Relaxed point defects in Ra3SiO5 (I4/mcm)

Each is one defect in a periodic cell, named by the atoms that it adds and removes. Nearby atoms may have rearranged, and its site needn't be the most stable one. Unless it was free, the lattice is the bulk crystal's, which may come from another functional.

One interstitial O atom (O41Ra24Si8, net moment 2 μB), relaxed in r2SCAN with the lattice free:
73
Lattice="7.5051 7.5617 0.0597 7.6019 -7.6603 0.1027 22.5449 -0.1173 -11.2782" pbc="T T T"
Ra 27.654 -1.637 -11.182
Ra 31.294 4.97 -11.048
O 28.476 4.186 -9.932
O 27.296 -6.813 -9.377
O 25.358 -1.049 -9.366
O 27.243 0.797 -9.412
O 30.977 2.64 -9.414
O 23.476 2.694 -9.449
O 29.202 -3.118 -9.349
O 32.908 -1.087 -9.331
O 22.357 -2.583 -8.506
Si 18.759 -0.095 -8.496
Ra 22.487 0.064 -8.485
Ra 26.323 3.541 -8.489
Si 22.548 3.634 -8.462
Ra 26.5 -4.168 -8.361
Si 26.338 -0.142 -8.408
Ra 30.12 -0.116 -8.348
Si 22.913 -4.088 -8.179
O 27.312 -1.081 -7.458
O 19.692 -1.031 -7.521
O 17.844 0.84 -7.496
O 21.625 2.7 -7.461
O 23.473 4.572 -7.484
O 25.449 0.793 -7.387
O 21.86 -5.001 -7.308
O 24.153 -3.706 -7.17
Ra 21.226 -2.585 -5.724
Ra 17.466 -1.582 -5.696
O 18.85 -3.964 -5.639
Ra 25.001 -1.634 -5.642
O 15.027 -0.177 -5.611
O 22.602 -0.19 -5.595
Ra 12.648 1.309 -5.63
Ra 23.987 2.204 -5.551
Ra 21.181 5.048 -5.619
Ra 20.211 1.198 -5.483
O 18.941 3.608 -5.457
Ra 16.474 2.154 -5.388
O 16.02 -3.009 -3.812
O 12.164 -1.054 -3.807
O 10.273 0.803 -3.831
O 14.024 2.878 -3.783
O 15.931 4.711 -3.775
O 14.206 -4.925 -3.713
O 19.755 -1.249 -3.728
O 17.883 0.6 -3.643
Ra 7.521 -0.195 -2.876
Si 15.11 -3.917 -2.779
Ra 11.321 -3.76 -2.789
Si 11.235 -0.093 -2.844
Si 15.013 3.749 -2.803
Ra 11.229 3.758 -2.812
Ra 15.095 -0.302 -2.745
Si 18.851 -0.333 -2.701
O 14.139 -2.932 -1.887
O 4.71 0.683 -1.908
O 12.17 0.875 -1.9
O 15.972 2.759 -1.897
O 6.637 -2.897 -1.803
O 10.326 -1.024 -1.833
O 8.461 2.89 -1.846
O 10.337 6.397 -1.798
Ra 6.187 -5.268 -0.079
Ra 2.343 1.309 -0.125
Ra 6.114 2.239 -0.119
O 11.201 -3.941 -0.045
Ra 12.626 -1.429 0.037
O 7.55 -0.113 0.045
Ra 9.905 1.349 0.017
Ra 8.923 -2.487 0.087
O 15.049 -0.104 0.051
O 11.295 3.673 0.093
